Relaxed surfaces of Hf2Zr6C7 (Fm-3m)

Miller indices refer to the conventional cell with roughly a = 9.4 Å. A slab's termination, or an adsorbate's site, needn't be the most stable one. Unless it was free, the lattice is the bulk crystal's, which may come from another functional.

A (100) slab (21 C, 6 Hf and 18 Zr atoms), relaxed in r2SCAN with the first 15 atoms held:
45
Lattice="6.6332 0 0 0 6.6332 0 0 0 26.7779" pbc="T T F"
Hf 3.317 0 12.242
C 1.658 1.658 12.242
C 4.975 1.658 12.242
Hf 0 3.317 12.242
Zr 3.317 3.317 12.19
C 1.658 4.975 12.242
C 4.975 4.975 12.242
Zr 0 0 12.294
C 0 0 14.587
C 3.317 0 14.587
Zr 1.622 1.622 14.587
Zr 5.012 1.622 14.587
C 0 3.317 14.587
Zr 1.622 5.012 14.587
Zr 5.012 5.012 14.587
Zr 0 0 7.425
C 1.646 1.646 7.565
C 4.988 1.646 7.565
Zr 3.317 3.317 7.586
C 1.646 4.988 7.565
C 4.988 4.988 7.565
Hf 3.317 0 7.69
Hf 0 3.317 7.69
C 3.317 0 9.871
Zr 1.695 1.695 9.918
Zr 4.938 1.695 9.918
C 0 3.317 9.871
C 3.317 3.317 9.877
Zr 1.695 4.938 9.918
Zr 4.938 4.938 9.918
Zr 0 0 16.877
Hf 3.317 0 16.896
Hf 0 3.317 16.896
Zr 3.317 3.317 16.916
C 1.659 1.659 16.962
C 4.974 1.659 16.962
C 1.659 4.974 16.962
C 4.974 4.974 16.962
Zr 1.709 1.709 19.175
Zr 4.924 1.709 19.175
C 3.317 3.317 19.209
Zr 1.709 4.924 19.175
Zr 4.924 4.924 19.175
C 3.317 0 19.299
C 0 3.317 19.299

A (310) slab (49 C, 14 Hf and 42 Zr atoms), relaxed in r2SCAN with the first 45 atoms held:
105
Lattice="9.3808 0 0 0 14.8323 0 0 0 24.6903" pbc="T T F"
Zr 0 6.691 10.466
C 2.345 6.675 10.516
C 7.036 6.675 10.516
Zr 4.69 14.041 10.499
Zr 0 14.14 10.532
C 2.345 14.091 10.516
C 7.036 14.091 10.516
Zr 4.69 6.658 10.565
C 0 1.483 11.257
Zr 2.293 1.483 11.257
Zr 7.087 1.483 11.257
C 0 8.899 11.257
Hf 2.345 8.899 11.257
C 4.69 8.899 11.257
Hf 7.036 8.899 11.257
Zr 4.69 11.141 11.95
Zr 0 3.659 11.983
C 2.345 3.708 11.999
C 7.036 3.708 11.999
Zr 4.69 3.757 12.015
Zr 0 11.108 12.048
C 2.345 11.124 11.999
C 7.036 11.124 11.999
Zr 2.397 5.933 12.741
C 4.69 5.933 12.741
Zr 6.984 5.933 12.741
C 0 13.349 12.741
Hf 2.345 13.349 12.741
C 4.69 13.349 12.741
Hf 7.036 13.349 12.741
Zr 0 0.758 13.433
C 2.345 0.742 13.482
Zr 4.69 0.725 13.531
C 7.036 0.742 13.482
Zr 4.69 8.109 13.466
Zr 0 8.207 13.499
C 2.345 8.158 13.482
C 7.036 8.158 13.482
C 0 2.966 14.224
Hf 2.345 2.966 14.224
C 4.69 2.966 14.224
Hf 7.036 2.966 14.224
C 0 10.383 14.224
Zr 2.293 10.383 14.224
Zr 7.087 10.383 14.224
Zr 0 12.932 7.444
Zr 0 5.347 7.617
C 2.382 5.396 7.594
C 6.999 5.396 7.594
C 2.305 12.806 7.597
Zr 4.69 12.837 7.577
C 7.076 12.806 7.597
Zr 4.69 5.293 7.65
C 0 0.031 8.284
C 4.69 0.011 8.285
C 0 7.428 8.324
Zr 2.286 7.417 8.398
Zr 7.095 7.417 8.398
Hf 2.352 0.013 8.451
Hf 7.028 0.013 8.451
Zr 4.69 2.19 8.966
Zr 0 2.167 9.09
C 2.374 2.162 9.08
C 7.006 2.162 9.08
Zr 0 9.543 9.094
C 2.352 9.578 9.054
Zr 4.69 9.619 9.145
C 7.029 9.578 9.054
C 4.69 4.442 9.636
C 0 4.454 9.617
Zr 2.396 11.841 9.63
Zr 6.985 11.841 9.63
C 4.69 11.856 9.644
Hf 2.343 4.425 9.702
Hf 7.037 4.425 9.702
Zr 4.69 5.243 14.997
Zr 0 5.207 15.111
Zr 0 12.559 15.052
C 2.352 12.597 15.11
C 7.029 12.597 15.11
Zr 4.69 12.706 15.108
C 2.338 5.187 15.165
C 7.043 5.187 15.165
Zr 2.427 0.067 15.62
Zr 6.954 0.067 15.62
Hf 2.347 7.486 15.569
Hf 7.034 7.486 15.569
C 4.69 0.102 15.673
C 4.69 7.434 15.704
C 0 7.464 15.653
Zr 0 2.188 16.3
Zr 4.69 2.21 16.32
Zr 0 9.596 16.393
C 2.362 9.616 16.419
C 7.019 9.616 16.419
C 2.336 2.233 16.455
C 7.045 2.233 16.455
Zr 4.69 9.519 16.543
C 0 4.19 17.117
Zr 2.191 4.253 17.141
Zr 7.19 4.253 17.141
Hf 2.363 11.648 17.062
C 4.69 11.647 17.123
Hf 7.018 11.648 17.062
C 0 11.709 17.129

A (210) slab (35 C, 10 Hf and 30 Zr atoms), relaxed in r2SCAN with the first 30 atoms held:
75
Lattice="9.3808 0 0 -4.6904 10.488 0 0 0 24.5089" pbc="T T F"
C 0 3.146 10.693
Hf 2.345 3.146 10.693
C 4.69 3.146 10.693
Hf 7.036 3.146 10.693
Zr 0 8.344 10.67
C -2.345 8.39 10.693
C 2.345 8.39 10.693
Zr 4.69 8.437 10.716
C 0 0 11.742
Zr 2.293 0 11.742
Zr 7.087 0 11.742
C -2.345 5.244 11.742
C 2.345 5.244 11.742
Zr 0 5.267 11.695
Zr 4.69 5.221 11.788
Zr 0 2.051 12.767
C 2.345 2.098 12.79
Zr 4.69 2.144 12.814
C 7.036 2.098 12.79
Hf -2.345 7.342 12.79
C 0 7.342 12.79
Hf 2.345 7.342 12.79
C 4.69 7.342 12.79
Zr 2.397 4.195 13.839
C 4.69 4.195 13.839
Zr 6.984 4.195 13.839
C -2.345 9.439 13.839
C 2.345 9.439 13.839
Zr 4.69 9.462 13.793
Zr 0 9.416 13.886
Zr 4.69 7.648 7.479
Zr 2.495 2.232 7.634
Zr 6.886 2.232 7.634
C -2.388 7.493 7.632
Zr 0 7.525 7.615
C 2.388 7.493 7.632
C 4.69 2.286 7.664
C 2.346 4.088 8.594
C 7.035 4.088 8.594
C 0 9.369 8.625
C 4.69 9.415 8.594
Zr 0 4.14 8.716
Zr 4.69 4.174 8.721
Hf -2.342 9.375 8.745
Hf 2.342 9.375 8.745
Zr 4.69 1.046 9.53
C 2.354 1.062 9.487
C 7.027 1.062 9.487
Zr -2.281 6.276 9.52
C 0 6.277 9.523
Zr 2.281 6.276 9.52
Zr 0 1.004 9.628
Hf 2.349 1.077 14.944
Hf 7.032 1.077 14.944
Zr 4.69 6.251 14.92
C 0 1.037 15.028
C 4.69 1.054 15.03
C -2.335 6.287 15.002
C 2.335 6.287 15.002
Zr 0 6.391 15.029
Zr -2.29 8.478 15.841
Zr 2.29 8.478 15.841
C 2.325 3.237 15.889
Zr 4.69 3.213 15.879
C 7.056 3.237 15.889
C 0 8.493 15.902
Zr 0 3.147 15.982
Hf 2.333 5.123 16.82
Hf 7.048 5.123 16.82
C 0 5.106 16.891
C 4.69 5.161 16.89
C -2.381 10.325 16.912
C 2.381 10.325 16.912
Zr 0 10.401 16.907
Zr 4.69 10.433 16.876

A (310) slab (49 C, 14 Hf and 42 Zr atoms), relaxed in r2SCAN with the first 45 atoms held:
105
Lattice="9.3808 0 0 0 14.8323 0 0 0 26.1735" pbc="T T F"
C 0 1.483 11.257
Zr 2.293 1.483 11.257
Zr 7.087 1.483 11.257
C 0 8.899 11.257
Hf 2.345 8.899 11.257
C 4.69 8.899 11.257
Hf 7.036 8.899 11.257
Zr 4.69 11.141 11.95
Zr 0 3.659 11.983
C 2.345 3.708 11.999
C 7.036 3.708 11.999
Zr 4.69 3.757 12.015
Zr 0 11.108 12.048
C 2.345 11.124 11.999
C 7.036 11.124 11.999
Zr 2.397 5.933 12.741
C 4.69 5.933 12.741
Zr 6.984 5.933 12.741
C 0 13.349 12.741
Hf 2.345 13.349 12.741
C 4.69 13.349 12.741
Hf 7.036 13.349 12.741
Zr 0 0.758 13.433
C 2.345 0.742 13.482
Zr 4.69 0.725 13.531
C 7.036 0.742 13.482
Zr 4.69 8.109 13.466
Zr 0 8.207 13.499
C 2.345 8.158 13.482
C 7.036 8.158 13.482
C 0 2.966 14.224
Hf 2.345 2.966 14.224
C 4.69 2.966 14.224
Hf 7.036 2.966 14.224
C 0 10.383 14.224
Zr 2.293 10.383 14.224
Zr 7.087 10.383 14.224
Zr 4.69 5.208 14.916
Zr 0 12.558 14.949
Zr 0 5.175 15.015
C 2.345 5.191 14.965
C 7.036 5.191 14.965
C 2.345 12.607 14.965
C 7.036 12.607 14.965
Zr 4.69 12.657 14.982
Zr 0 12.987 7.439
C 2.309 12.874 7.6
Zr 4.69 12.9 7.59
C 7.072 12.874 7.6
C 0 0.061 8.306
C 4.69 0.055 8.334
Hf 2.351 0.063 8.466
Hf 7.03 0.063 8.466
Zr 4.69 2.325 8.93
C 2.368 2.264 9.048
C 7.013 2.264 9.048
Zr 0 2.262 9.085
Zr 0 9.589 9.151
C 2.312 9.704 9.151
Zr 4.69 9.661 9.164
C 7.069 9.704 9.151
Zr 2.389 11.843 9.638
Zr 6.992 11.843 9.638
C 4.69 11.861 9.658
C 4.69 4.438 9.778
C 0 4.462 9.772
Hf 2.342 4.413 9.914
Hf 7.038 4.413 9.914
Zr 0 6.595 10.49
C 2.347 14.136 10.529
C 7.034 14.136 10.529
C 2.322 6.575 10.566
Zr 4.69 6.579 10.592
C 7.059 6.575 10.566
Zr 4.69 14.037 10.553
Zr 0 14.15 10.583
Zr 2.427 0.092 15.607
C 4.69 0.106 15.649
Zr 6.953 0.092 15.607
Hf 2.342 7.398 15.643
Hf 7.039 7.398 15.643
C 0 7.404 15.745
C 4.69 7.403 15.705
Zr 4.69 2.225 16.332
Zr 0 2.316 16.363
C 2.339 2.217 16.453
C 7.042 2.217 16.453
Zr 0 9.677 16.476
Zr 4.69 9.606 16.566
C 2.348 9.65 16.588
C 7.033 9.65 16.588
Hf 2.371 11.777 16.985
C 4.69 11.802 17.04
Hf 7.01 11.777 16.985
Zr 2.264 4.441 17.09
Zr 7.116 4.441 17.09
C 0 11.842 17.081
C 0 4.448 17.164
Zr 0 6.612 17.805
Zr 4.69 6.601 17.759
C 2.352 6.661 17.934
C 7.028 6.661 17.934
C 4.69 8.584 18.607
Zr 2.509 8.661 18.609
Zr 6.871 8.661 18.609

A (511) slab (42 C, 12 Hf and 36 Zr atoms), relaxed in r2SCAN with the first 42 atoms held:
90
Lattice="6.6332 0 0 -3.3166 17.2336 0 0 0 27.6373" pbc="T T F"
Hf 0 1.277 11.562
Zr 3.317 1.262 11.612
Zr -1.622 9.929 11.572
Zr 1.622 9.929 11.572
C 1.658 2.872 12.013
C 4.975 2.872 12.013
C 0 11.489 12.013
C 3.317 11.489 12.013
Zr 0 4.482 12.415
Hf 3.317 4.468 12.465
Zr -1.622 13.049 12.455
Zr 1.622 13.049 12.455
C 1.658 6.064 12.916
C 4.975 6.064 12.916
C 0 14.68 12.916
Zr 3.317 7.645 13.417
Hf 0 7.659 13.367
Zr -1.622 16.311 13.377
Zr 1.622 16.311 13.377
C 0 0.638 13.819
C 3.317 0.638 13.819
C -1.658 9.255 13.819
C 1.658 9.255 13.819
Zr 0 10.865 14.22
Zr 1.695 2.199 14.26
Zr 4.938 2.199 14.26
Hf 3.317 10.851 14.27
C 3.317 3.83 14.721
C -1.658 12.446 14.721
C 1.658 12.446 14.721
Zr 1.695 5.461 15.183
Zr 4.938 5.461 15.183
Hf 0 14.042 15.173
Zr 3.317 14.028 15.223
C 0 7.021 15.624
C 3.317 7.021 15.624
C -1.658 15.638 15.624
C 1.658 15.638 15.624
Zr 3.317 0.014 16.025
Hf 0 0 16.075
Zr 1.695 8.581 16.065
Zr 4.938 8.581 16.065
C 4.939 4.486 7.718
Zr -0.112 5.912 8.017
Hf 3.405 5.94 8.12
C 1.671 7.394 8.39
C 4.971 7.406 8.445
Zr 3.31 9.089 8.765
Hf -0.003 8.985 9.002
C -1.672 10.545 9.299
C 1.667 10.542 9.309
Zr 4.975 3.664 9.708
Zr 0 12.159 9.803
Zr 1.669 3.595 9.87
Hf 3.316 12.132 9.904
C 0.013 5.129 10.195
C 3.295 5.122 10.189
C -1.669 13.741 10.221
C 1.672 13.737 10.218
Zr 3.314 15.375 10.521
Zr 1.613 6.684 10.658
Zr 5.014 6.711 10.745
Hf -0.002 15.29 10.789
C 0.001 8.338 11.086
C -1.672 16.902 11.09
C 1.678 16.901 11.098
C 3.393 10.3 16.501
C 1.659 1.584 16.56
C 4.975 1.582 16.55
Zr 0.001 3.147 16.939
Hf 3.322 3.182 16.945
Zr -1.698 11.878 16.889
Zr 1.727 11.868 16.907
C 0.015 13.41 17.444
C 3.319 13.41 17.39
C 1.682 4.771 17.473
C 4.967 4.756 17.466
Zr 3.245 6.353 17.807
Zr -1.702 14.971 17.772
Zr 1.708 14.967 17.773
Hf 0.122 6.261 17.914
C 1.708 7.758 18.08
C 3.319 16.558 18.337
Zr 1.61 0.993 18.693
Zr 5.015 0.993 18.696
C -0.008 2.491 19.143
C 3.324 2.474 19.251
Zr 1.544 4.001 19.631
Zr 5.055 4.045 19.564
C 0.005 5.389 19.956
